Relaxed point defects in MgHgSi2As4 (I-4)

Each is one defect in a periodic cell, named by the atoms that it adds and removes. Nearby atoms may have rearranged, and its site needn't be the most stable one. Unless it was free, the lattice is the bulk crystal's, which may come from another functional.

Al in place of one Si atom (AlAs48Hg12Mg12Si23, charge -1), relaxed in r2SCAN:
96
Lattice="-8.8508 -8.8508 -5.4391 -8.8508 8.8508 5.4391 -5.9005 5.9005 -10.8782" pbc="T T T"
As -13.054 -1.505 -14.981
Hg -14.754 0.002 -13.574
As -13.244 -4.248 -12.245
As -19.16 1.711 -12.233
As -13.253 1.712 -12.199
Si -14.711 -2.983 -10.894
Mg -17.694 0.019 -10.906
Mg -11.804 -0.036 -10.896
Si -8.869 2.929 -10.867
Si -14.788 2.967 -10.895
Mg -17.705 5.889 -10.882
Mg -11.804 5.888 -10.853
Mg -5.903 5.89 -10.871
As -13.49 -1.486 -9.606
As -16.014 1.472 -9.609
As -19.407 4.439 -9.556
As -13.514 4.443 -9.55
As -7.617 4.441 -9.553
As -10.095 -4.463 -9.537
As -10.126 1.44 -9.537
As -16 7.332 -9.547
As -10.093 7.343 -9.544
Hg -11.814 -2.928 -8.201
Al -14.754 -0.006 -8.158
Si -8.864 -0.009 -8.157
Hg -17.681 2.918 -8.2
Hg -5.907 2.925 -8.186
Si -20.651 5.88 -8.17
Si -14.756 5.878 -8.153
Si -8.84 5.9 -8.153
Hg -17.695 8.846 -8.164
Hg -11.811 8.832 -8.156
Hg -11.83 2.941 -8.107
As -10.301 -7.148 -6.751
As -10.303 -1.25 -6.76
As -7.405 1.24 -6.779
As -16.194 4.62 -6.763
As -10.293 4.656 -6.773
As -19.19 7.123 -6.793
As -13.307 7.129 -6.77
As -7.388 7.127 -6.766
As -16.204 10.54 -6.754
As -16.23 -1.267 -6.705
As -13.272 1.258 -6.718
Mg -8.858 -2.954 -5.44
Si -11.778 0.04 -5.423
Si -5.897 0.002 -5.44
Mg -14.722 2.933 -5.413
Mg -8.841 2.956 -5.44
Si -17.697 5.876 -5.446
Si -11.792 5.9 -5.43
Mg -14.755 8.827 -5.439
Si -11.807 11.793 -5.445
As -10.556 -4.4 -4.101
As -13.041 -1.493 -4.128
As -7.148 -1.501 -4.114
As -16.47 1.486 -4.112
As -10.523 1.519 -4.084
As -4.658 1.506 -4.1
As -13.042 4.413 -4.082
As -7.148 4.401 -4.109
As -16.466 7.392 -4.109
As -10.534 7.401 -4.112
As -13.048 10.274 -4.124
Si -5.911 -2.953 -2.717
Si -11.803 -2.932 -2.73
Hg -14.753 -0.009 -2.739
Hg -8.822 0.027 -2.715
Hg -2.979 0.006 -2.684
Si -17.702 2.934 -2.717
Si -11.794 2.952 -2.706
Si -5.899 2.965 -2.711
Hg -14.762 5.91 -2.705
Hg -8.829 5.922 -2.679
Si -11.785 8.848 -2.722
As -10.345 -1.67 -1.372
As -4.469 -1.717 -1.316
As -13.251 1.692 -1.332
As -7.323 1.707 -1.308
As -16.259 4.186 -1.328
As -10.349 4.191 -1.329
As -4.448 4.215 -1.33
As -13.239 7.605 -1.328
As -10.344 10.088 -1.327
Si -14.752 2.94 0.003
Si -8.855 2.939 0.005
Si -2.959 2.959 0.004
Mg -11.802 5.886 0.002
Mg -5.928 5.896 0.018
Si -8.876 8.805 0.024
Mg -11.789 11.785 0
As -13.51 4.448 1.334
As -7.622 4.433 1.351
As -10.148 7.345 1.376
Si -8.868 5.893 2.73
As -7.41 7.143 4.105

Al in place of one Si atom (AlAs48Hg12Mg12Si23, atomic moments summing to 0.5 μB), relaxed in r2SCAN:
96
Lattice="-8.8508 -8.8508 -5.4391 -8.8508 8.8508 5.4391 -5.9005 5.9005 -10.8782" pbc="T T T"
As -13.051 -1.514 -14.983
Hg -14.748 -0.003 -13.587
As -13.246 -4.248 -12.237
As -19.162 1.706 -12.237
As -13.253 1.704 -12.206
Si -14.712 -2.985 -10.89
Mg -11.798 -0.041 -10.896
Si -8.87 2.932 -10.87
Si -14.782 2.963 -10.899
Mg -17.707 5.881 -10.875
Mg -11.809 5.886 -10.857
Mg -5.903 5.886 -10.871
As -13.492 -1.487 -9.592
As -16.033 1.479 -9.612
As -7.616 4.436 -9.554
As -10.091 -4.473 -9.539
As -10.124 1.438 -9.539
As -19.405 4.433 -9.543
As -13.513 4.438 -9.549
As -16.005 7.335 -9.546
As -10.097 7.345 -9.543
Hg -11.803 -2.934 -8.211
Al -14.758 -0.008 -8.156
Si -8.858 -0.011 -8.161
Hg -17.669 2.92 -8.184
Hg -5.907 2.927 -8.179
Si -20.653 5.876 -8.164
Si -14.762 5.874 -8.161
Si -8.836 5.899 -8.161
Hg -17.698 8.849 -8.162
Hg -11.815 8.821 -8.155
Hg -11.818 2.941 -8.118
As -10.308 -1.247 -6.77
As -7.406 1.239 -6.781
As -16.194 4.626 -6.754
As -10.289 4.653 -6.78
As -19.19 7.121 -6.795
As -13.312 7.119 -6.774
As -7.384 7.126 -6.773
As -16.206 10.538 -6.753
As -10.304 -7.15 -6.748
As -16.243 -1.274 -6.712
As -13.277 1.271 -6.725
Mg -8.849 8.847 -5.469
Si -11.807 -5.89 -5.437
Mg -8.856 -2.956 -5.446
Si -11.784 0.038 -5.431
Si -5.9 0.003 -5.439
Mg -14.729 2.931 -5.403
Mg -8.841 2.952 -5.446
Si -17.702 5.881 -5.439
Si -11.794 5.887 -5.436
Mg -14.754 8.827 -5.44
Si -11.804 11.787 -5.436
As -10.557 -4.396 -4.1
As -13.055 -1.487 -4.132
As -7.151 -1.504 -4.114
As -16.47 1.483 -4.105
As -10.522 1.516 -4.087
As -4.661 1.504 -4.101
As -13.049 4.413 -4.076
As -7.153 4.4 -4.109
As -16.459 7.391 -4.11
As -10.543 7.395 -4.106
As -13.052 10.273 -4.121
Si -5.907 -2.954 -2.719
Si -11.806 -2.933 -2.733
Hg -14.75 -0.002 -2.727
Hg -8.819 0.023 -2.721
Hg -2.985 0.01 -2.678
Si -17.702 2.93 -2.709
Si -11.8 2.944 -2.71
Si -5.899 2.963 -2.718
Hg -14.766 5.911 -2.695
Hg -8.836 5.91 -2.689
Si -11.79 8.849 -2.716
As -10.347 -1.669 -1.377
As -4.471 -1.715 -1.316
As -13.251 1.692 -1.322
As -7.324 1.707 -1.316
As -16.259 4.183 -1.327
As -10.351 4.185 -1.337
As -4.449 4.216 -1.343
As -13.242 7.604 -1.324
As -10.341 10.088 -1.329
Si -14.753 2.942 0.008
Si -8.856 2.933 -0.002
Mg -11.8 5.886 0.001
Mg -5.926 5.885 0.014
Si -8.88 8.803 0.032
Mg -11.791 11.78 0.001
As -13.507 4.448 1.334
As -7.623 4.429 1.358
As -10.154 7.346 1.383
Si -8.87 5.895 2.736
As -7.402 7.143 4.104

Ag in place of one Hg atom (AgAs48Hg11Mg12Si24, charge -1), relaxed in r2SCAN:
96
Lattice="-8.8508 -8.8508 -5.4391 -8.8508 8.8508 5.4391 -5.9005 5.9005 -10.8782" pbc="T T T"
Mg -14.734 -2.918 -16.265
As -13.069 -1.457 -14.926
Ag -14.758 0.002 -13.603
As -13.297 1.685 -12.269
As -13.239 -4.193 -12.199
As -19.14 1.705 -12.205
Mg -17.664 -0.029 -10.929
Mg -11.842 0.018 -10.926
Si -14.731 2.94 -10.899
Si -8.855 2.948 -10.868
Mg -17.703 5.891 -10.881
Mg -11.798 5.89 -10.869
As -13.513 -1.453 -9.56
As -15.999 1.445 -9.563
As -10.118 1.433 -9.559
As -10.097 7.34 -9.551
As -10.105 -4.452 -9.538
As -19.407 4.445 -9.547
As -13.515 4.454 -9.547
As -7.616 4.459 -9.546
As -16.01 7.353 -9.542
Hg -11.817 -2.94 -8.155
Si -14.754 -0.002 -8.17
Si -8.862 -0.003 -8.157
Hg -17.694 2.945 -8.179
Hg -11.806 2.955 -8.166
Hg -5.904 2.974 -8.153
Si -20.661 5.908 -8.177
Si -14.753 5.904 -8.156
Hg -17.728 8.858 -8.157
Hg -11.782 8.852 -8.159
Si -8.846 5.909 -8.134
As -10.298 -7.144 -6.75
As -10.29 -1.265 -6.755
As -16.199 -1.249 -6.772
As -13.305 1.244 -6.782
As -7.401 1.242 -6.78
As -16.198 4.649 -6.767
As -10.306 4.644 -6.769
As -19.214 7.141 -6.769
As -13.303 7.151 -6.772
As -7.355 7.162 -6.835
As -16.203 10.551 -6.765
Si -5.929 5.905 -5.458
Si -11.8 -5.878 -5.419
Mg -8.877 -2.992 -5.386
Si -11.808 -0.006 -5.444
Si -5.904 -0.005 -5.436
Mg -14.749 2.943 -5.439
Mg -8.853 2.943 -5.442
Mg -2.951 2.948 -5.438
Si -17.709 5.897 -5.439
Si -11.803 5.897 -5.439
Mg -14.753 8.847 -5.434
Si -11.801 11.802 -5.447
As -13.063 -1.493 -4.106
As -7.149 -1.511 -4.11
As -16.462 1.505 -4.106
As -10.559 1.497 -4.113
As -4.657 1.501 -4.109
As -13.053 4.399 -4.103
As -7.155 4.391 -4.112
As -16.461 7.4 -4.106
As -10.549 7.413 -4.126
As -13.054 10.306 -4.107
As -10.547 -4.446 -4.049
Si -11.799 -2.956 -2.741
Si -5.911 -2.957 -2.696
Hg -14.757 0.006 -2.71
Hg -8.856 -0.015 -2.715
Hg -2.951 0.015 -2.695
Si -11.8 2.947 -2.718
Si -5.91 2.947 -2.719
Si -17.706 2.952 -2.706
Hg -14.767 5.892 -2.703
Hg -8.854 5.904 -2.734
Si -11.8 8.852 -2.727
As -10.362 -1.712 -1.332
As -4.447 -1.704 -1.332
As -13.244 1.704 -1.326
As -7.35 1.693 -1.325
As -16.257 4.193 -1.317
As -10.35 4.199 -1.336
As -4.46 4.189 -1.338
As -13.245 7.603 -1.332
As -10.352 10.098 -1.337
Si -14.762 2.924 0.021
Si -8.852 2.948 0.004
Mg -11.803 5.895 0.006
Mg -5.899 5.896 -0.004
Si -8.854 8.849 0.001
As -13.518 4.462 1.324
As -7.606 4.454 1.337
As -10.106 7.352 1.337
Si -8.853 5.905 2.729
As -7.418 7.16 4.121

Ag in place of one Hg atom (AgAs48Hg11Mg12Si24, atomic moments summing to 0.5 μB), relaxed in r2SCAN:
96
Lattice="-8.8508 -8.8508 -5.4391 -8.8508 8.8508 5.4391 -5.9005 5.9005 -10.8782" pbc="T T T"
Mg -14.745 -2.919 -16.241
As -13.046 -1.471 -14.884
Ag -14.75 0.003 -13.596
As -13.275 1.708 -12.307
As -13.229 -4.218 -12.201
As -19.155 1.713 -12.197
Mg -17.667 -0.017 -10.939
Mg -11.841 0.006 -10.94
Si -14.746 2.944 -10.915
Si -8.859 2.938 -10.871
Mg -17.702 5.906 -10.863
As -13.506 -1.449 -9.566
As -16 1.446 -9.571
As -10.129 1.428 -9.559
As -13.506 4.447 -9.561
As -10.097 -4.452 -9.529
As -19.399 4.443 -9.542
As -7.62 4.442 -9.544
As -10.12 7.342 -9.544
As -15.998 7.357 -9.542
Hg -11.81 -2.937 -8.16
Si -14.753 -0.002 -8.173
Si -8.867 -0.012 -8.151
Hg -17.687 2.94 -8.162
Hg -11.81 2.946 -8.166
Hg -5.904 2.954 -8.155
Si -14.751 5.895 -8.162
Si -8.875 5.884 -8.16
Hg -11.803 8.861 -8.15
Si -20.632 5.885 -8.145
Hg -17.708 8.852 -8.147
As -7.371 7.141 -6.872
As -16.195 -1.247 -6.77
As -13.307 1.244 -6.783
As -7.412 1.248 -6.774
As -16.191 4.644 -6.767
As -10.306 4.635 -6.76
As -19.195 7.139 -6.759
As -13.301 7.139 -6.775
As -16.197 10.553 -6.759
As -10.295 -7.145 -6.736
As -10.298 -1.272 -6.742
Si -5.9 5.901 -5.474
Si -11.8 -5.894 -5.398
Mg -8.865 -2.987 -5.368
Si -17.696 0.003 -5.434
Si -11.813 -0.004 -5.438
Si -5.898 0.008 -5.443
Mg -20.637 2.938 -5.425
Mg -14.745 2.943 -5.436
Mg -8.853 2.943 -5.421
Si -17.695 5.891 -5.43
Si -11.804 5.893 -5.435
Mg -14.751 8.84 -5.436
Si -11.808 11.807 -5.432
As -13.074 -1.49 -4.104
As -7.144 -1.49 -4.112
As -16.457 1.51 -4.099
As -10.572 1.5 -4.102
As -4.651 1.507 -4.099
As -13.056 4.401 -4.094
As -7.143 4.408 -4.115
As -16.458 7.398 -4.098
As -10.538 7.407 -4.132
As -13.051 10.298 -4.108
As -10.563 -4.429 -3.998
Si -11.822 -2.925 -2.707
Si -5.883 -2.93 -2.727
Hg -14.767 0.011 -2.7
Hg -8.848 0.012 -2.719
Hg -2.94 0.02 -2.699
Si -17.7 2.953 -2.695
Si -11.809 2.951 -2.704
Si -5.892 2.963 -2.715
Hg -14.759 5.899 -2.698
Hg -8.849 5.906 -2.727
Si -11.788 8.853 -2.73
As -10.361 -1.685 -1.332
As -4.444 -1.7 -1.326
As -13.257 1.703 -1.306
As -7.346 1.716 -1.327
As -16.257 4.202 -1.304
As -10.351 4.204 -1.336
As -4.439 4.203 -1.323
As -13.238 7.609 -1.334
As -10.346 10.097 -1.337
Mg -5.905 -0.001 -0.008
Si -14.756 2.95 0.041
Si -8.851 2.963 0.007
Mg -11.788 5.908 -0.001
Mg -5.903 5.897 0.001
As -13.487 4.467 1.331
As -7.608 4.468 1.345
As -10.099 7.359 1.341
Si -8.854 5.917 2.74
As -7.416 7.173 4.138

Ga in place of one Si atom (As24GaHg6Mg6Si11, charge +2, atomic moments summing to 0.5 μB), relaxed in r2SCAN:
48
Lattice="-8.8508 2.9503 -5.4391 -2.9503 8.8508 5.4391 2.9503 8.8508 -5.4391" pbc="T T T"
Hg -5.918 8.833 -8.204
As -4.36 10.542 -6.886
As -7.394 7.179 -6.789
As -7.431 13.123 -6.832
Si -5.904 5.906 -5.459
Mg -2.984 8.883 -5.456
Ga -5.865 11.815 -5.404
Mg -2.909 14.725 -5.407
As -7.139 4.41 -4.143
As -4.678 7.44 -4.131
As 1.264 7.448 -4.125
As -7.161 10.245 -4.075
As -1.276 10.339 -4.143
As -7.095 16.152 -4.112
As -4.62 13.385 -4.022
Si -5.865 2.922 -2.801
Hg -8.88 5.894 -2.795
Hg -2.958 5.918 -2.737
Si -5.925 8.818 -2.663
Si 0 8.889 -2.728
Hg -8.837 11.792 -2.698
Hg -2.894 11.811 -2.675
Si -5.859 14.792 -2.629
As -4.459 4.206 -1.379
As -1.454 7.622 -1.37
As -1.441 1.693 -1.345
As -7.372 7.519 -1.333
As -10.324 10.076 -1.324
As -4.442 10.11 -1.344
As -7.333 13.513 -1.327
As -1.441 13.553 -1.317
As -4.423 16.074 -1.276
Si -2.953 2.95 -0.044
Mg -0.004 5.921 -0.014
Si -8.817 8.82 -0.001
Si -2.921 8.873 -0.005
Mg -11.771 11.819 -0.029
Mg -5.87 11.823 -0.032
Mg -0.017 11.788 0.018
Si -2.956 14.792 0.029
As -1.725 4.484 1.273
As -4.179 7.369 1.303
As -7.546 10.343 1.262
As -4.193 13.264 1.326
As -1.691 10.349 1.364
Si -2.935 5.914 2.713
Hg -5.904 8.863 2.697
Si -2.959 11.809 2.719

Ga in place of one Si atom (As24GaHg6Mg6Si11, charge +1), relaxed in r2SCAN:
48
Lattice="-8.8508 2.9503 -5.4391 -2.9503 8.8508 5.4391 2.9503 8.8508 -5.4391" pbc="T T T"
Si -2.968 11.774 -8.175
Hg -5.957 14.803 -8.145
Hg -6.091 9.024 -7.793
As -7.514 13.095 -6.856
As -7.399 7.082 -6.727
As -4.383 10.636 -6.666
Si -6.019 11.919 -5.503
Si -5.946 5.824 -5.354
Mg -2.981 8.853 -5.412
As -5.041 13.77 -4.365
As -6.754 15.707 -4.361
As -1.236 10.301 -4.186
As -4.662 7.385 -4.137
As 1.304 7.409 -4.089
As -7.169 10.367 -4.144
As -7.225 4.379 -4.029
Si -0.024 8.843 -2.79
Si -5.874 8.908 -2.821
Hg -2.957 5.918 -2.728
Hg -8.886 11.78 -2.681
Hg -2.704 11.684 -2.521
Ga -5.904 14.723 -2.259
As -4.439 4.181 -1.367
As -7.258 7.615 -1.442
As -1.454 7.614 -1.372
As -4.473 10.161 -1.355
As -1.415 1.684 -1.337
As -10.333 10.026 -1.3
As -1.434 13.575 -1.335
As -4.332 16.118 -1.182
As -7.452 13.344 -1.125
Si -2.925 2.954 -0.053
Mg -5.851 5.916 -0.069
Si -8.772 8.742 -0.068
Mg 0.002 5.928 -0.03
Si -2.947 8.873 -0.048
Mg -11.759 11.779 -0.022
Mg -0.063 11.801 -0.006
Mg -5.923 11.728 0.148
Si -2.929 14.778 0.062
As -1.703 4.472 1.281
As -4.186 7.364 1.286
As -1.7 10.331 1.341
As -4.177 13.249 1.346
As -7.655 10.243 1.381
Si -2.925 5.919 2.672
Hg -5.843 8.837 2.704
Si -2.945 11.785 2.707

Ga in place of one Si atom (As48GaHg12Mg12Si23, charge -1), relaxed in r2SCAN:
96
Lattice="-8.8508 -8.8508 -5.4391 -8.8508 8.8508 5.4391 -5.9005 5.9005 -10.8782" pbc="T T T"
As -13.058 -1.506 -14.983
Hg -14.757 0.002 -13.577
As -13.247 -4.245 -12.242
As -19.164 1.711 -12.234
As -13.256 1.713 -12.204
Si -14.716 -2.981 -10.89
Mg -17.703 0.008 -10.916
Mg -11.801 -0.028 -10.908
Si -8.871 2.93 -10.871
Si -14.788 2.963 -10.892
Mg -17.71 5.886 -10.883
Mg -11.809 5.884 -10.854
Mg -5.906 5.89 -10.873
As -13.486 -1.475 -9.616
As -16.027 1.462 -9.619
As -19.412 4.438 -9.555
As -7.62 4.441 -9.556
As -10.1 -4.463 -9.537
As -10.127 1.44 -9.541
As -13.513 4.436 -9.546
As -16.003 7.328 -9.548
As -10.097 7.341 -9.546
Hg -11.83 -2.931 -8.211
Ga -14.756 -0.004 -8.157
Si -8.868 -0.01 -8.159
Hg -17.674 2.919 -8.209
Hg -5.91 2.926 -8.184
Si -20.655 5.881 -8.171
Si -14.757 5.875 -8.154
Si -8.844 5.897 -8.155
Hg -17.697 8.844 -8.167
Hg -11.815 8.829 -8.157
Hg -11.83 2.928 -8.102
As -10.304 -7.149 -6.754
As -10.311 -1.254 -6.768
As -7.41 1.24 -6.781
As -16.198 4.621 -6.764
As -10.296 4.653 -6.775
As -19.193 7.122 -6.794
As -13.31 7.127 -6.769
As -7.389 7.124 -6.77
As -16.207 10.539 -6.756
As -16.224 -1.276 -6.698
As -13.283 1.267 -6.709
Mg -8.863 -2.953 -5.444
Si -11.783 0.036 -5.429
Si -5.9 0.003 -5.442
Mg -14.734 2.939 -5.404
Mg -8.842 2.957 -5.439
Si -17.702 5.875 -5.445
Si -11.794 5.897 -5.433
Mg -14.758 8.827 -5.439
Si -11.811 11.792 -5.445
As -10.56 -4.401 -4.104
As -13.042 -1.493 -4.126
As -7.151 -1.501 -4.117
As -16.475 1.485 -4.11
As -10.529 1.518 -4.089
As -4.662 1.508 -4.104
As -13.044 4.413 -4.083
As -7.154 4.405 -4.104
As -16.47 7.392 -4.11
As -10.538 7.399 -4.114
As -13.051 10.274 -4.124
Si -5.913 -2.953 -2.721
Si -11.805 -2.934 -2.73
Hg -14.757 -0.009 -2.739
Hg -8.828 0.024 -2.717
Hg -2.982 0.007 -2.69
Si -17.705 2.934 -2.718
Si -11.797 2.95 -2.707
Si -5.904 2.965 -2.713
Hg -14.764 5.911 -2.705
Hg -8.835 5.931 -2.671
Si -11.787 8.849 -2.724
As -10.348 -1.674 -1.369
As -4.471 -1.716 -1.321
As -13.255 1.691 -1.333
As -7.327 1.704 -1.31
As -16.261 4.186 -1.329
As -10.351 4.189 -1.331
As -4.452 4.212 -1.331
As -13.242 7.607 -1.329
As -10.342 10.09 -1.334
Si -14.755 2.94 0.001
Si -8.859 2.936 0.003
Si -2.962 2.956 0.002
Mg -11.804 5.885 -0.001
Mg -5.922 5.889 0.027
Si -8.877 8.807 0.018
Mg -11.789 11.784 -0.004
As -13.512 4.448 1.332
As -7.627 4.431 1.349
As -10.147 7.343 1.37
Si -8.871 5.893 2.729
As -7.412 7.142 4.103

Ga in place of one Si atom (As48GaHg12Mg12Si23, atomic moments summing to 0.5 μB), relaxed in r2SCAN:
96
Lattice="-8.8508 -8.8508 -5.4391 -8.8508 8.8508 5.4391 -5.9005 5.9005 -10.8782" pbc="T T T"
As -13.055 -1.511 -14.984
Hg -14.751 0 -13.588
As -13.248 -4.241 -12.234
As -19.162 1.708 -12.235
As -13.256 1.707 -12.209
Si -14.716 -2.982 -10.884
Mg -11.793 -0.029 -10.906
Si -8.871 2.936 -10.875
Si -14.781 2.962 -10.895
Mg -17.709 5.883 -10.875
Mg -11.812 5.887 -10.859
Mg -5.905 5.889 -10.873
As -13.484 -1.475 -9.6
As -16.044 1.476 -9.616
As -7.617 4.439 -9.557
As -10.093 -4.472 -9.541
As -10.122 1.441 -9.543
As -19.408 4.436 -9.542
As -13.511 4.435 -9.546
As -16.005 7.335 -9.546
As -10.099 7.348 -9.545
Hg -11.809 -2.935 -8.217
Ga -14.758 -0.012 -8.152
Si -8.86 -0.009 -8.162
Hg -17.665 2.927 -8.191
Hg -5.909 2.931 -8.178
Si -20.657 5.88 -8.165
Si -14.761 5.874 -8.161
Si -8.838 5.9 -8.164
Hg -17.7 8.849 -8.165
Hg -11.816 8.821 -8.154
Hg -11.817 2.932 -8.117
As -10.314 -1.247 -6.776
As -7.408 1.242 -6.782
As -16.197 4.631 -6.755
As -10.289 4.653 -6.784
As -19.193 7.123 -6.797
As -13.313 7.121 -6.773
As -7.384 7.126 -6.775
As -16.208 10.539 -6.756
As -10.305 -7.147 -6.75
As -16.243 -1.281 -6.71
As -13.287 1.283 -6.718
Mg -8.854 8.838 -5.475
Si -11.808 -5.887 -5.439
Mg -8.86 -2.952 -5.449
Si -11.788 0.037 -5.436
Si -5.903 0.005 -5.44
Mg -14.741 2.941 -5.397
Mg -8.843 2.955 -5.445
Si -17.705 5.883 -5.439
Si -11.794 5.885 -5.438
Mg -14.756 8.829 -5.44
Si -11.806 11.788 -5.434
As -10.559 -4.394 -4.101
As -13.055 -1.484 -4.129
As -7.154 -1.5 -4.117
As -16.472 1.484 -4.105
As -10.527 1.516 -4.09
As -4.663 1.508 -4.104
As -13.048 4.414 -4.076
As -7.158 4.404 -4.104
As -16.462 7.393 -4.111
As -10.548 7.398 -4.107
As -13.055 10.275 -4.12
Si -11.806 -2.932 -2.732
Si -5.91 -2.95 -2.721
Hg -14.752 0.002 -2.726
Hg -8.824 0.024 -2.721
Hg -2.986 0.014 -2.682
Si -17.704 2.933 -2.711
Si -11.803 2.944 -2.709
Si -5.901 2.965 -2.719
Hg -14.766 5.914 -2.696
Hg -8.845 5.914 -2.689
Si -11.792 8.852 -2.715
As -10.349 -1.67 -1.372
As -4.473 -1.71 -1.32
As -13.254 1.693 -1.32
As -7.326 1.708 -1.318
As -16.26 4.186 -1.329
As -10.353 4.185 -1.337
As -4.45 4.218 -1.345
As -13.243 7.607 -1.323
As -10.339 10.094 -1.335
Si -14.755 2.945 0.008
Si -8.857 2.934 -0.002
Mg -11.802 5.888 0
Mg -5.918 5.881 0.021
Si -8.881 8.81 0.028
Mg -11.791 11.782 -0.002
As -13.51 4.451 1.333
As -7.625 4.432 1.357
As -10.153 7.349 1.378
Si -8.871 5.898 2.736
As -7.402 7.145 4.104

Sc in place of one Si atom (As24Hg6Mg6ScSi11, charge -1), relaxed in r2SCAN:
48
Lattice="-8.8508 2.9503 -5.4391 -2.9503 8.8508 5.4391 2.9503 8.8508 -5.4391" pbc="T T T"
Mg -5.904 11.778 -10.86
Hg -5.889 8.908 -8.157
Hg -5.926 14.729 -8.168
As -4.244 10.553 -6.93
As -7.612 13.162 -6.873
As -7.399 7.171 -6.788
Si -5.914 5.891 -5.467
Mg -3.062 8.868 -5.457
Sc -5.961 11.774 -5.46
Si -5.869 17.657 -5.449
Mg -2.886 14.668 -5.331
As -1.371 10.335 -4.193
As -7.128 4.378 -4.137
As -4.686 7.373 -4.103
As 1.197 7.455 -4.081
As -7.134 16.222 -4.086
As -7.225 10.087 -3.98
As -4.629 13.409 -3.973
Si -5.792 2.911 -2.848
Si -0.121 8.94 -2.779
Hg -2.928 5.927 -2.725
Hg -8.822 11.767 -2.702
Hg -2.94 11.853 -2.684
Si 0.017 14.739 -2.702
Si -5.856 14.842 -2.664
Hg -2.971 17.719 -2.712
Si -5.955 8.72 -2.643
As -4.431 4.207 -1.387
As -4.426 10.029 -1.361
As -7.338 13.54 -1.353
As -1.437 1.693 -1.32
As -1.44 7.604 -1.332
As -10.335 10.079 -1.295
As -1.446 13.539 -1.28
As -7.336 7.448 -1.235
As -4.459 16.092 -1.241
Mg -5.818 11.826 -0.139
Si -2.981 2.942 -0.037
Mg -0.036 5.865 0.007
Si -2.95 8.828 0.007
Mg -0.026 11.848 0.04
Si -2.956 14.797 0.016
As -7.487 10.352 1.19
As -1.738 4.434 1.31
As -1.698 10.333 1.348
As -4.192 13.25 1.311
As -4.179 7.347 1.377
Si -2.95 11.796 2.71

Sc in place of one Si atom (As24Hg6Mg6ScSi11, charge +1), loosely relaxed in r2SCAN:
48
Lattice="-8.8508 2.9503 -5.4391 -2.9503 8.8508 5.4391 2.9503 8.8508 -5.4391" pbc="T T T"
Si -2.906 11.663 -8.192
Hg -5.979 14.836 -8.113
Hg -6.165 9.11 -7.923
As -7.348 7.003 -6.766
As -7.395 13.017 -6.816
As -4.253 10.434 -6.655
Si -5.841 11.901 -5.473
Mg -8.829 14.712 -5.476
Si -5.978 5.594 -5.371
Mg -2.987 14.649 -5.403
Mg -2.585 8.866 -5.179
As -6.672 15.642 -4.367
As -4.646 7.297 -4.275
As -7.122 10.334 -4.227
As 1.226 7.464 -4.13
As -5.026 13.67 -4.076
As -1.167 10.523 -3.969
As -7.262 4.287 -3.931
Si -5.858 8.845 -2.928
Hg -2.978 5.828 -2.771
Si -0.016 8.896 -2.737
Hg -8.866 11.695 -2.725
Hg -2.933 17.731 -2.635
Hg -2.944 11.89 -2.375
Sc -6.981 15.938 -1.703
As -7.177 7.555 -1.468
As -4.447 4.138 -1.352
As -1.479 7.587 -1.426
As -4.499 10.067 -1.404
As -7.412 13.433 -1.363
As -4.4 15.979 -1.353
As -1.359 1.688 -1.329
As -10.29 9.979 -1.307
As -1.389 13.617 -1.294
Mg 0.046 5.92 -0.119
Si -8.712 8.675 -0.1
Si -2.959 8.819 -0.058
Mg -5.952 11.785 -0.059
Si -2.869 2.971 -0.045
Mg -11.72 11.738 -0.036
Si -2.981 14.797 0.031
As -1.637 4.508 1.254
As -4.234 7.356 1.301
As -7.558 10.245 1.278
As -1.672 10.288 1.28
As -4.193 13.201 1.274
Si -2.908 5.932 2.636
Si -2.922 11.75 2.634

Sc in place of one Si atom (As24Hg6Mg6ScSi11, atomic moments summing to 0.5 μB), relaxed in r2SCAN:
48
Lattice="-8.8508 2.9503 -5.4391 -2.9503 8.8508 5.4391 2.9503 8.8508 -5.4391" pbc="T T T"
Hg -5.956 8.852 -8.183
As -4.219 10.483 -6.996
As -7.628 13.225 -6.872
As -7.418 7.136 -6.786
Si -5.91 5.878 -5.463
Sc -5.94 11.799 -5.539
Si -0.038 11.79 -5.462
Mg -3.054 8.859 -5.425
Mg -8.848 20.636 -5.43
Mg -2.908 14.68 -5.316
As -1.388 10.361 -4.165
As -7.134 4.378 -4.129
As -4.678 7.351 -4.097
As 1.198 7.493 -4.056
As -7.092 16.226 -4.068
As -7.181 10.102 -4.038
As -4.653 13.413 -3.958
Si -5.773 2.915 -2.865
Hg -8.869 5.903 -2.75
Si -0.137 8.964 -2.75
Hg -8.789 11.741 -2.752
Hg -2.938 5.906 -2.708
Si -5.946 8.725 -2.668
Si 0.025 14.75 -2.689
Hg -2.969 17.714 -2.716
Hg -2.943 11.879 -2.636
Si -5.848 14.845 -2.612
As -4.454 4.2 -1.357
As -4.433 10.03 -1.368
As -7.35 13.53 -1.361
As -1.454 1.689 -1.31
As -1.449 7.603 -1.331
As -10.319 10.095 -1.301
As -1.442 13.56 -1.257
As -7.338 7.474 -1.246
As -4.435 16.103 -1.216
Mg -5.8 11.848 -0.153
Mg -0.03 5.877 -0.005
Si -8.801 8.843 -0.007
Si -2.954 8.825 0.006
Mg -0.054 11.86 0.097
Si -2.951 14.807 0.056
As -7.449 10.367 1.187
As -1.739 4.456 1.303
As -4.196 13.251 1.328
As -4.185 7.344 1.379
As -1.708 10.314 1.364
Si -2.969 11.773 2.711
